Relaxed structures from a DFT study of gaseous RuCl(NH2); name: amidochlororuthenium

They can include metastable forms and fragments. An ion may have rearranged or come apart. Learned potentials proposed many of the starting structures.

The neutral form of RuCl(NH2) (1 Cl, 2 H, 1 N and 1 Ru atoms, quintet), relaxed in ωB97X-D3(BJ):
5
pbc="F F F"
Ru 0.76 -0.403 -0.393
Cl 2.579 -1.36 -1.348
N -0.801 0.423 0.418
H -1.654 -0.06 0.664
H -0.884 1.401 0.659

The cation of RuCl(NH2) (1 Cl, 2 H, 1 N and 1 Ru atoms, charge +1, quartet), relaxed in ωB97X-D3(BJ):
5
pbc="F F F"
Ru 1.013 -0.498 0.525
Cl 1.773 -0.934 -1.416
N -0.619 0.326 0.467
H -1.463 -0.197 0.236
H -0.704 1.303 0.188

The anion of RuCl(NH2) (1 Cl, 2 H, 1 N and 1 Ru atoms, charge -1, quartet), relaxed in ωB97X-D3(BJ):
5
pbc="F F F"
Ru 0.767 -0.404 -0.389
Cl 2.546 -1.335 -1.577
N -0.751 0.397 0.659
H -1.656 -0.056 0.664
H -0.906 1.397 0.643
